Relaxed structures from a DFT study of W on Cu's site at the coherent twin boundary on (111) in Cu (Fm-3m)

They can include metastable forms and reference structures, such as a clean host or a free molecule. Learned potentials proposed many of the starting structures, and made any amorphous part.

A guest at one site (Cu191W), relaxed in r2SCAN:
192
Lattice="7.5852 -4.3793 0 0 8.7586 0 0 0 33.0426" pbc="T T T"
Cu 5.057 -2.92 2.049
Cu 7.584 -2.918 2.045
Cu 3.792 -0.732 2.045
Cu 6.314 -0.726 2.038
Cu 2.528 1.46 2.033
Cu 5.058 1.461 2.045
Cu 1.262 3.65 2.045
Cu 3.794 3.65 2.045
Cu 6.328 3.653 2.038
Cu 0 5.839 2.049
Cu 2.528 5.831 2.038
Cu 1.265 8.027 2.045
Cu 6.327 -3.646 4.113
Cu 5.051 -1.456 4.113
Cu 7.572 -1.452 4.095
Cu 1.264 0.73 4.094
Cu 3.793 0.73 4.094
Cu 6.315 0.733 4.113
Cu 2.528 2.92 4.094
Cu 5.07 2.927 4.095
Cu 1.264 5.102 4.113
Cu 3.792 5.102 4.113
Cu 0.006 7.302 4.113
Cu 2.528 7.284 4.095
Cu 2.528 -0.021 6.14
Cu 1.246 2.2 6.14
Cu 3.81 2.2 6.14
Cu 6.309 -2.179 6.174
Cu 0.011 0.007 6.184
Cu 5.045 0.007 6.184
Cu 7.57 0.005 6.174
Cu 6.333 2.2 6.174
Cu 2.528 4.366 6.184
Cu 5.072 4.384 6.174
Cu 1.267 6.553 6.174
Cu 3.789 6.553 6.174
Cu 5.057 -2.92 8.255
Cu 7.55 -2.903 8.255
Cu 3.795 -0.769 8.255
Cu 6.307 -0.722 8.255
W 2.528 1.46 8.255
Cu 5.092 1.477 8.255
Cu 1.232 3.671 8.255
Cu 3.825 3.671 8.255
Cu 6.335 3.658 8.255
Cu 0 5.839 8.255
Cu 2.528 5.822 8.255
Cu 1.261 7.99 8.255
Cu 6.309 -2.179 10.337
Cu 0.011 0.007 10.326
Cu 5.045 0.007 10.326
Cu 7.57 0.005 10.337
Cu 6.333 2.2 10.337
Cu 2.528 4.366 10.326
Cu 5.072 4.384 10.337
Cu 1.267 6.553 10.337
Cu 3.789 6.553 10.337
Cu 2.528 -0.021 10.37
Cu 1.246 2.2 10.37
Cu 3.81 2.2 10.37
Cu 6.327 -3.646 12.397
Cu 5.051 -1.456 12.397
Cu 7.572 -1.452 12.415
Cu 1.264 0.73 12.416
Cu 3.793 0.73 12.416
Cu 6.315 0.733 12.397
Cu 2.528 2.92 12.416
Cu 5.07 2.927 12.415
Cu 1.264 5.102 12.397
Cu 3.792 5.102 12.397
Cu 0.006 7.302 12.397
Cu 2.528 7.284 12.415
Cu 5.057 -2.92 14.462
Cu 7.584 -2.918 14.466
Cu 3.792 -0.732 14.466
Cu 6.314 -0.726 14.472
Cu 2.528 1.46 14.477
Cu 5.058 1.461 14.466
Cu 1.262 3.65 14.466
Cu 3.794 3.65 14.466
Cu 6.328 3.653 14.472
Cu 0 5.839 14.462
Cu 2.528 5.831 14.472
Cu 1.265 8.027 14.466
Cu 3.793 -2.189 16.527
Cu 6.322 -2.19 16.527
Cu 0.003 0.002 16.53
Cu 2.528 -0.002 16.53
Cu 5.054 0.002 16.53
Cu 1.263 2.191 16.53
Cu 3.794 2.191 16.53
Cu 6.32 2.189 16.527
Cu 0.001 4.379 16.527
Cu 2.528 4.376 16.53
Cu 5.056 4.379 16.527
Cu 1.264 6.57 16.527
Cu 2.528 -1.461 18.592
Cu 5.058 -1.459 18.588
Cu 1.266 0.731 18.591
Cu 3.791 0.731 18.591
Cu 6.321 0.728 18.588
Cu -0.001 2.92 18.592
Cu 2.528 2.918 18.591
Cu 5.058 2.92 18.592
Cu 7.584 2.92 18.588
Cu 1.266 5.11 18.588
Cu 3.791 5.11 18.588
Cu 6.321 5.107 18.588
Cu 5.057 -2.92 20.647
Cu 1.263 -0.73 20.65
Cu 3.793 -0.73 20.65
Cu 0 1.459 20.65
Cu 5.057 1.459 20.65
Cu 1.265 3.65 20.65
Cu 3.792 3.65 20.65
Cu 0 5.839 20.647
Cu 6.32 -0.729 20.654
Cu 2.528 1.46 20.654
Cu 6.322 3.65 20.654
Cu 2.528 5.838 20.654
Cu 3.794 -2.19 22.71
Cu 6.32 -2.191 22.71
Cu 0.001 0.001 22.712
Cu 2.528 -0.001 22.711
Cu 5.056 0.001 22.712
Cu 1.263 2.19 22.711
Cu 3.794 2.19 22.711
Cu 6.322 2.189 22.71
Cu 0 4.381 22.71
Cu 2.528 4.378 22.712
Cu 5.056 4.381 22.71
Cu 1.263 6.569 22.71
Cu 6.321 -3.65 24.776
Cu 5.057 -1.46 24.776
Cu 7.584 -1.459 24.776
Cu 1.265 0.73 24.776
Cu 3.792 0.73 24.776
Cu 6.321 0.729 24.776
Cu 2.528 2.919 24.776
Cu 5.058 2.92 24.776
Cu 1.265 5.11 24.776
Cu 3.792 5.11 24.776
Cu -0.001 7.299 24.776
Cu 2.528 7.297 24.776
Cu 3.794 -2.19 26.843
Cu 6.32 -2.191 26.843
Cu 0.001 0.001 26.841
Cu 2.528 -0.001 26.842
Cu 5.056 0.001 26.841
Cu 1.263 2.19 26.842
Cu 3.794 2.19 26.842
Cu 6.322 2.189 26.843
Cu 0 4.381 26.843
Cu 2.528 4.378 26.841
Cu 5.056 4.381 26.843
Cu 1.263 6.569 26.843
Cu 5.057 -2.92 28.906
Cu 1.263 -0.73 28.903
Cu 3.793 -0.73 28.903
Cu 6.32 -0.729 28.899
Cu 0 1.459 28.903
Cu 2.528 1.46 28.899
Cu 5.057 1.459 28.903
Cu 6.322 3.65 28.899
Cu 1.265 3.65 28.903
Cu 3.792 3.65 28.903
Cu 0 5.839 28.906
Cu 2.528 5.838 28.899
Cu 2.528 -1.461 30.961
Cu 5.058 -1.459 30.965
Cu 1.266 0.731 30.962
Cu 3.791 0.731 30.962
Cu 6.321 0.728 30.965
Cu -0.001 2.92 30.961
Cu 2.528 2.918 30.962
Cu 5.058 2.92 30.961
Cu 7.584 2.92 30.965
Cu 1.266 5.11 30.965
Cu 3.791 5.11 30.965
Cu 6.321 5.107 30.965
Cu 3.793 -2.189 33.026
Cu 6.322 -2.19 33.026
Cu 0.003 0.002 33.023
Cu 2.528 -0.002 33.023
Cu 5.054 0.002 33.023
Cu 1.263 2.191 33.023
Cu 3.794 2.191 33.023
Cu 6.32 2.189 33.026
Cu 0.001 4.379 33.026
Cu 2.528 4.376 33.023
Cu 5.056 4.379 33.026
Cu 1.264 6.57 33.026

A guest at one site (Cu191W), relaxed in r2SCAN:
192
Lattice="7.5852 -4.3793 0 0 8.7586 0 0 0 33.0426" pbc="T T T"
Cu 5.044 -2.912 2.034
Cu 1.264 -0.73 2.036
Cu 3.789 -0.727 2.047
Cu 6.321 -0.735 2.047
Cu 0 1.46 2.036
Cu 2.541 1.467 2.034
Cu 5.061 1.462 2.047
Cu 1.265 3.645 2.047
Cu 6.321 3.649 2.036
Cu 3.797 3.652 2.047
Cu 0 5.825 2.034
Cu 2.524 5.841 2.047
Cu 6.302 -3.639 4.085
Cu 2.525 -1.458 4.114
Cu 5.046 -1.454 4.111
Cu 1.283 0.741 4.085
Cu 3.803 0.736 4.111
Cu 6.321 0.718 4.111
Cu 0 2.915 4.114
Cu 2.539 2.925 4.111
Cu 5.061 2.922 4.114
Cu 1.264 5.097 4.111
Cu 3.782 5.116 4.111
Cu 0 7.277 4.085
Cu 3.792 -2.189 6.186
Cu 6.303 -2.159 6.187
W 0 0 6.191
Cu 2.564 0.001 6.187
Cu 5.057 0 6.185
Cu 1.283 2.22 6.187
Cu 3.793 2.19 6.186
Cu 6.304 2.159 6.187
Cu 0 4.379 6.186
Cu 2.528 4.379 6.185
Cu 5.021 4.38 6.187
Cu 1.281 6.538 6.187
Cu 5.06 -2.921 8.268
Cu 1.283 -0.741 8.293
Cu 3.802 -0.735 8.265
Cu 6.321 -0.719 8.265
Cu 0 1.482 8.293
Cu 2.525 1.458 8.268
Cu 5.048 1.454 8.265
Cu 3.783 3.644 8.265
Cu 6.302 3.638 8.293
Cu 1.264 3.66 8.265
Cu 0 5.843 8.268
Cu 2.538 5.834 8.265
Cu 3.789 -2.188 10.332
Cu 6.316 -2.184 10.349
Cu 0 0 10.344
Cu 2.536 0.002 10.349
Cu 5.057 0 10.332
Cu 1.269 2.195 10.349
Cu 3.796 2.191 10.332
Cu 6.319 2.182 10.349
Cu 0 4.376 10.332
Cu 2.528 4.379 10.332
Cu 5.049 4.381 10.349
Cu 1.266 6.562 10.349
Cu 6.32 -3.649 12.403
Cu 2.527 -1.459 12.404
Cu 5.052 -1.458 12.401
Cu 1.265 0.73 12.403
Cu 3.797 0.733 12.401
Cu 6.322 0.724 12.401
Cu 0 2.917 12.404
Cu 2.534 2.922 12.401
Cu 5.059 2.921 12.404
Cu 1.263 5.104 12.401
Cu 3.788 5.113 12.401
Cu 0 7.298 12.403
Cu 5.057 -2.92 14.462
Cu 1.264 -0.73 14.464
Cu 3.791 -0.728 14.464
Cu 6.32 -0.733 14.464
Cu 0 1.46 14.464
Cu 2.528 1.46 14.462
Cu 5.06 1.46 14.464
Cu 1.265 3.647 14.464
Cu 6.321 3.649 14.464
Cu 3.794 3.652 14.464
Cu 0 5.839 14.462
Cu 2.526 5.84 14.464
Cu 3.792 -2.19 16.524
Cu 6.321 -2.191 16.526
Cu 0 0 16.523
Cu 2.527 0 16.526
Cu 5.057 0 16.523
Cu 1.264 2.189 16.526
Cu 3.793 2.19 16.524
Cu 6.322 2.19 16.526
Cu 0 4.379 16.524
Cu 2.528 4.379 16.523
Cu 5.058 4.379 16.526
Cu 1.264 6.57 16.526
Cu 6.322 -3.65 18.586
Cu 2.528 -1.46 18.587
Cu 5.057 -1.459 18.586
Cu 1.263 0.729 18.586
Cu 3.793 0.729 18.586
Cu 6.32 0.73 18.586
Cu 0 2.919 18.587
Cu 2.528 2.92 18.586
Cu 5.057 2.92 18.587
Cu 1.265 5.109 18.586
Cu 3.792 5.108 18.586
Cu 0 7.3 18.586
Cu 5.058 -2.92 20.645
Cu 1.265 -0.73 20.648
Cu 3.793 -0.73 20.648
Cu 6.321 -0.729 20.648
Cu 0 1.46 20.648
Cu 2.527 1.459 20.645
Cu 5.056 1.459 20.648
Cu 3.792 3.649 20.648
Cu 6.321 3.649 20.648
Cu 1.265 3.65 20.648
Cu 0 5.84 20.645
Cu 2.529 5.838 20.648
Cu 3.793 -2.19 22.707
Cu 6.32 -2.189 22.707
Cu 0 0 22.708
Cu 2.529 0 22.707
Cu 5.057 0 22.708
Cu 1.265 2.19 22.707
Cu 3.792 2.189 22.707
Cu 6.321 2.189 22.707
Cu 0 4.38 22.707
Cu 2.528 4.379 22.708
Cu 5.056 4.38 22.707
Cu 1.264 6.568 22.707
Cu 6.32 -3.649 24.773
Cu 2.528 -1.459 24.772
Cu 5.057 -1.459 24.774
Cu 1.265 0.73 24.773
Cu 3.793 0.729 24.774
Cu 6.32 0.73 24.774
Cu 0 2.919 24.772
Cu 2.528 2.921 24.774
Cu 5.057 2.92 24.772
Cu 1.265 5.109 24.774
Cu 3.792 5.108 24.774
Cu 0 7.298 24.773
Cu 3.792 -2.189 26.836
Cu 6.322 -2.189 26.84
Cu 0 0 26.835
Cu 2.529 -0.001 26.84
Cu 5.057 0 26.842
Cu 1.264 2.19 26.84
Cu 3.793 2.19 26.836
Cu 6.32 2.19 26.84
Cu 0 4.379 26.836
Cu 2.528 4.379 26.842
Cu 5.056 4.378 26.84
Cu 1.265 6.569 26.84
Cu 5.056 -2.919 28.897
Cu 1.262 -0.729 28.898
Cu 3.793 -0.732 28.901
Cu 6.322 -0.729 28.901
Cu 0 1.457 28.898
Cu 2.529 1.46 28.897
Cu 5.055 1.461 28.901
Cu 3.792 3.648 28.901
Cu 1.263 3.65 28.901
Cu 6.323 3.651 28.898
Cu 0 5.839 28.897
Cu 2.53 5.84 28.901
Cu 6.32 -3.649 30.96
Cu 2.525 -1.458 30.959
Cu 5.058 -1.46 30.962
Cu 1.265 0.731 30.96
Cu 3.792 0.729 30.962
Cu 6.321 0.731 30.962
Cu 0 2.916 30.959
Cu 2.527 2.919 30.962
Cu 5.06 2.921 30.959
Cu 1.264 5.11 30.962
Cu 3.794 5.109 30.962
Cu 0 7.297 30.96
Cu 3.786 -2.186 33.017
Cu 6.32 -2.19 33.025
Cu 0 0 33.015
Cu 2.529 0.001 33.025
Cu 5.057 0 33.024
Cu 1.266 2.189 33.025
Cu 3.799 2.193 33.017
Cu 6.322 2.189 33.025
Cu 0 4.372 33.017
Cu 2.528 4.379 33.024
Cu 5.056 4.381 33.025
Cu 1.263 6.568 33.025

A guest at one site (Cu191W), relaxed in r2SCAN:
192
Lattice="7.5852 -4.3793 0 0 8.7586 0 0 0 33.0426" pbc="T T T"
Cu 5.046 -2.913 2.048
Cu 7.566 -2.908 2.02
Cu 6.31 -0.724 2.048
Cu 2.548 1.471 2.02
Cu 5.067 1.466 2.048
Cu 3.803 3.655 2.048
Cu 0 5.827 2.048
Cu 2.528 5.827 2.048
Cu 1.264 8.006 2.02
Cu 3.788 -0.727 2.051
Cu 1.264 3.644 2.051
Cu 6.325 3.652 2.051
Cu 5.056 -1.459 4.123
Cu 7.567 -1.429 4.123
W 1.264 0.73 4.123
Cu 3.829 0.73 4.123
Cu 6.321 0.73 4.123
Cu 5.058 2.92 4.123
Cu 7.568 2.888 4.123
Cu 2.547 2.951 4.123
Cu 1.264 5.108 4.123
Cu 3.793 5.109 4.123
Cu 6.285 5.11 4.123
Cu 2.546 7.267 4.123
Cu 3.803 -2.195 6.198
Cu 6.325 -2.192 6.194
Cu 2.548 -0.011 6.224
Cu 5.067 -0.007 6.198
Cu 1.264 2.212 6.224
Cu 3.789 2.187 6.194
Cu 6.31 2.184 6.198
Cu 0.001 4.391 6.198
Cu 2.528 4.391 6.198
Cu 5.047 4.373 6.198
Cu 7.566 4.368 6.224
Cu 1.264 6.573 6.194
Cu 5.06 -2.922 8.266
Cu 1.264 -0.729 8.276
Cu 3.805 -0.737 8.28
Cu 6.325 -0.732 8.266
Cu 0.001 1.459 8.276
Cu 2.528 1.459 8.276
Cu 5.053 1.457 8.266
Cu 3.789 3.648 8.266
Cu 6.309 3.642 8.28
Cu 1.264 3.664 8.28
Cu 0 5.843 8.266
Cu 2.529 5.843 8.266
Cu 6.319 -2.189 10.335
Cu 2.53 -0.001 10.338
Cu 5.061 0.001 10.34
Cu 7.582 0.003 10.34
Cu 1.264 2.191 10.338
Cu 3.794 2.191 10.335
Cu 6.32 2.185 10.34
Cu 2.532 4.382 10.34
Cu 5.053 4.38 10.34
Cu 7.584 4.379 10.338
Cu 1.264 6.567 10.335
Cu 3.794 6.565 10.34
Cu 6.321 -3.649 12.398
Cu 2.528 -1.46 12.398
Cu 5.056 -1.459 12.396
Cu 1.264 0.73 12.397
Cu 3.792 0.731 12.398
Cu 6.321 0.73 12.406
Cu -0.001 2.919 12.398
Cu 2.529 2.919 12.398
Cu 5.057 2.92 12.396
Cu 1.264 5.108 12.396
Cu 3.793 5.109 12.406
Cu 0.001 7.298 12.398
Cu 5.058 -2.918 14.46
Cu 1.264 -0.729 14.46
Cu 3.793 -0.73 14.46
Cu 6.32 -0.731 14.46
Cu 0.001 1.459 14.46
Cu 2.528 1.459 14.46
Cu 5.056 1.461 14.46
Cu 1.264 3.649 14.46
Cu 3.794 3.648 14.46
Cu 6.321 3.649 14.46
Cu 0.002 5.839 14.46
Cu 2.527 5.839 14.46
Cu 6.322 -2.19 16.522
Cu 0 0 16.521
Cu 2.529 0 16.521
Cu 5.057 0.001 16.521
Cu 7.584 0 16.521
Cu 1.264 2.19 16.521
Cu 3.792 2.189 16.522
Cu 6.322 2.189 16.521
Cu 2.529 4.379 16.521
Cu 5.056 4.38 16.521
Cu 1.264 6.57 16.522
Cu 3.792 6.568 16.521
Cu 6.321 -3.65 18.583
Cu 2.528 -1.459 18.583
Cu 5.057 -1.46 18.58
Cu 1.264 0.73 18.583
Cu 3.792 0.73 18.583
Cu 6.321 0.73 18.585
Cu 0 2.919 18.583
Cu 2.528 2.919 18.583
Cu 5.057 2.919 18.58
Cu 1.264 5.109 18.58
Cu 3.793 5.109 18.585
Cu 0 7.299 18.583
Cu 5.057 -2.919 20.644
Cu 1.264 -0.73 20.644
Cu 3.794 -0.731 20.643
Cu 6.32 -0.73 20.644
Cu 0 1.46 20.644
Cu 2.529 1.46 20.644
Cu 5.057 1.461 20.644
Cu 3.793 3.649 20.644
Cu 6.32 3.649 20.643
Cu 1.264 3.651 20.643
Cu 0.001 5.839 20.644
Cu 2.528 5.839 20.644
Cu 6.322 -2.19 22.706
Cu 2.53 -0.001 22.703
Cu 5.057 0.001 22.704
Cu 7.584 0 22.704
Cu 1.264 2.191 22.703
Cu 3.791 2.189 22.706
Cu 6.322 2.189 22.704
Cu 2.529 4.379 22.704
Cu 5.056 4.38 22.704
Cu 7.584 4.379 22.703
Cu 1.264 6.571 22.706
Cu 3.792 6.568 22.704
Cu 2.529 -1.46 24.772
Cu 5.056 -1.459 24.768
Cu 1.264 0.73 24.766
Cu 3.793 0.729 24.772
Cu 6.321 0.73 24.774
Cu 0.001 2.92 24.772
Cu 2.528 2.92 24.772
Cu 5.057 2.92 24.768
Cu 7.584 2.92 24.772
Cu 1.264 5.109 24.768
Cu 3.793 5.109 24.774
Cu 6.321 5.108 24.772
Cu 3.794 -2.189 26.838
Cu 6.321 -2.189 26.835
Cu 0.002 0.001 26.835
Cu 2.526 0.001 26.835
Cu 5.057 -0.002 26.838
Cu 1.264 2.187 26.835
Cu 3.793 2.19 26.835
Cu 6.319 2.19 26.838
Cu 0.001 4.38 26.838
Cu 2.527 4.38 26.838
Cu 5.057 4.378 26.838
Cu 1.264 6.569 26.835
Cu 5.058 -2.92 28.898
Cu 7.584 -2.919 28.897
Cu 3.789 -0.728 28.896
Cu 6.322 -0.73 28.898
Cu 2.53 1.46 28.897
Cu 5.056 1.459 28.898
Cu 1.264 3.646 28.896
Cu 3.791 3.649 28.898
Cu 6.324 3.651 28.896
Cu 0 5.84 28.898
Cu 2.528 5.84 28.898
Cu 1.264 8.027 28.897
Cu 6.32 -3.648 30.962
Cu 5.05 -1.456 30.953
Cu 7.584 -1.46 30.962
Cu 1.264 0.73 30.952
Cu 3.793 0.731 30.962
Cu 6.321 0.73 30.961
Cu 2.53 2.919 30.962
Cu 5.063 2.923 30.953
Cu 1.264 5.102 30.953
Cu 3.793 5.109 30.961
Cu 0.001 7.298 30.962
Cu 2.528 7.298 30.962
Cu 3.788 -2.188 33.026
Cu 6.308 -2.182 33.012
Cu 0 0 33.015
Cu 2.528 0 33.015
Cu 5.053 0.003 33.026
Cu 1.264 2.19 33.015
Cu 3.805 2.197 33.012
Cu 6.325 2.192 33.026
Cu -0.001 4.374 33.026
Cu 2.529 4.374 33.026
Cu 5.061 4.382 33.026
Cu 1.264 6.554 33.012

A guest at one site (Cu191W), relaxed in r2SCAN:
192
Lattice="7.5852 -4.3793 0 0 8.7586 0 0 0 33.0426" pbc="T T T"
Cu 5.057 -2.92 2.059
Cu 7.549 -2.919 2.059
Cu 3.81 -0.761 2.059
Cu 6.321 -0.73 2.059
W 2.528 1.46 2.059
Cu 5.093 1.46 2.059
Cu 6.321 3.65 2.059
Cu 1.246 3.68 2.059
Cu 3.811 3.68 2.059
Cu 0 5.839 2.059
Cu 2.528 5.839 2.059
Cu 1.246 7.998 2.059
Cu 2.528 -1.456 4.132
Cu 5.068 -1.466 4.135
Cu 6.331 0.723 4.135
Cu 0.003 2.918 4.132
Cu 5.053 2.918 4.132
Cu 7.574 2.914 4.135
Cu 1.265 5.122 4.135
Cu 3.792 5.122 4.135
Cu 6.31 5.103 4.135
Cu 1.245 0.719 4.161
Cu 3.812 0.719 4.161
Cu 2.528 2.942 4.161
Cu 3.793 -2.185 6.198
Cu 6.325 -2.193 6.198
Cu 2.528 0 6.209
Cu 5.069 -0.007 6.211
Cu 1.264 2.19 6.209
Cu 3.793 2.19 6.209
Cu 6.317 2.187 6.198
Cu 0.004 4.377 6.198
Cu 2.528 4.394 6.211
Cu 5.052 4.377 6.198
Cu 7.573 4.372 6.211
Cu 1.264 6.574 6.198
Cu 5.057 -2.92 8.269
Cu 1.263 -0.73 8.267
Cu 3.794 -0.73 8.267
Cu 6.328 -0.734 8.276
Cu -0.001 1.458 8.267
Cu 2.528 1.46 8.276
Cu 5.057 1.458 8.267
Cu 6.314 3.646 8.276
Cu 1.265 3.651 8.267
Cu 3.792 3.651 8.267
Cu 0 5.839 8.269
Cu 2.528 5.847 8.276
Cu 3.794 -2.187 10.339
Cu 6.323 -2.192 10.339
Cu 0 0 10.333
Cu 2.528 -0.002 10.335
Cu 5.057 0 10.333
Cu 1.263 2.19 10.335
Cu 3.794 2.19 10.335
Cu 6.319 2.187 10.339
Cu 0.003 4.379 10.339
Cu 2.528 4.38 10.333
Cu 5.054 4.379 10.339
Cu 1.263 6.572 10.339
Cu 2.528 -1.459 12.399
Cu 5.059 -1.459 12.397
Cu 1.264 0.73 12.395
Cu 3.793 0.73 12.395
Cu 6.321 0.727 12.397
Cu 0 2.919 12.399
Cu 2.528 2.92 12.395
Cu 5.056 2.919 12.399
Cu 7.583 2.921 12.397
Cu 1.266 5.11 12.397
Cu 3.79 5.11 12.397
Cu 6.321 5.107 12.397
Cu 5.057 -2.92 14.455
Cu 1.264 -0.729 14.457
Cu 3.793 -0.729 14.457
Cu 6.321 -0.73 14.462
Cu 0 1.459 14.457
Cu 2.528 1.46 14.458
Cu 5.057 1.459 14.457
Cu 1.265 3.649 14.457
Cu 3.792 3.649 14.457
Cu 6.321 3.649 14.462
Cu 0 5.839 14.455
Cu 2.528 5.839 14.462
Cu 3.794 -2.189 16.519
Cu 6.321 -2.191 16.519
Cu 0.001 0.001 16.518
Cu 2.528 -0.001 16.519
Cu 5.056 0.001 16.518
Cu 1.263 2.19 16.519
Cu 3.793 2.19 16.519
Cu 6.321 2.188 16.519
Cu 0.001 4.38 16.519
Cu 2.528 4.378 16.518
Cu 5.056 4.38 16.519
Cu 1.263 6.569 16.519
Cu 6.321 -3.65 18.58
Cu 5.058 -1.459 18.58
Cu 7.584 -1.459 18.58
Cu 1.264 0.73 18.579
Cu 3.793 0.73 18.579
Cu 6.321 0.729 18.58
Cu 2.528 2.92 18.579
Cu 5.058 2.92 18.58
Cu 1.265 5.11 18.58
Cu 3.792 5.11 18.58
Cu -0.001 7.299 18.58
Cu 2.528 7.298 18.58
Cu 5.057 -2.92 20.638
Cu 1.264 -0.73 20.64
Cu 3.793 -0.73 20.64
Cu 6.32 -0.73 20.644
Cu 0 1.46 20.64
Cu 2.528 1.46 20.64
Cu 5.057 1.46 20.64
Cu 1.264 3.649 20.64
Cu 3.792 3.649 20.64
Cu 6.322 3.65 20.644
Cu 0 5.839 20.638
Cu 2.528 5.838 20.644
Cu 3.794 -2.189 22.701
Cu 6.32 -2.191 22.701
Cu 0.001 0 22.702
Cu 2.528 0 22.7
Cu 5.056 0 22.702
Cu 1.265 2.189 22.7
Cu 3.792 2.189 22.7
Cu 6.322 2.188 22.701
Cu 0.001 4.381 22.701
Cu 2.528 4.378 22.702
Cu 5.056 4.381 22.701
Cu 1.262 6.569 22.701
Cu 2.528 -1.46 24.765
Cu 5.058 -1.459 24.769
Cu 1.266 0.731 24.766
Cu 3.791 0.731 24.766
Cu 6.321 0.728 24.769
Cu 0 2.92 24.765
Cu 2.528 2.917 24.766
Cu 5.057 2.92 24.765
Cu 7.583 2.92 24.769
Cu 1.266 5.11 24.769
Cu 3.791 5.11 24.769
Cu 6.321 5.107 24.769
Cu 3.793 -2.188 26.834
Cu 6.322 -2.19 26.834
Cu 0.003 0.002 26.832
Cu 2.528 -0.001 26.833
Cu 5.054 0.002 26.832
Cu 1.263 2.19 26.833
Cu 3.794 2.19 26.833
Cu 6.32 2.189 26.834
Cu 0.001 4.379 26.834
Cu 2.528 4.376 26.832
Cu 5.056 4.379 26.834
Cu 1.264 6.57 26.834
Cu 5.057 -2.92 28.896
Cu 1.265 -0.731 28.896
Cu 3.792 -0.731 28.896
Cu 6.315 -0.726 28.888
Cu -0.001 1.461 28.896
Cu 2.528 1.46 28.887
Cu 5.057 1.461 28.896
Cu 1.263 3.649 28.896
Cu 3.794 3.649 28.896
Cu 6.327 3.653 28.888
Cu 0 5.839 28.896
Cu 2.528 5.832 28.888
Cu 7.572 -1.452 30.947
Cu 1.264 0.73 30.95
Cu 3.793 0.73 30.95
Cu 2.528 2.919 30.95
Cu 5.069 2.927 30.947
Cu 2.528 7.284 30.947
Cu 6.325 -3.646 30.961
Cu 5.052 -1.458 30.961
Cu 6.317 0.733 30.961
Cu 1.264 5.104 30.961
Cu 3.793 5.104 30.961
Cu 0.005 7.301 30.961
Cu 6.31 -2.183 33.025
Cu 0.004 0.002 33.028
Cu 2.528 -0.022 32.999
Cu 5.053 0.002 33.028
Cu 7.574 0.006 33.025
Cu 1.245 2.201 32.999
Cu 3.812 2.201 32.999
Cu 6.332 2.196 33.025
Cu 2.528 4.375 33.028
Cu 5.068 4.385 33.025
Cu 1.265 6.556 33.025
Cu 3.792 6.556 33.025
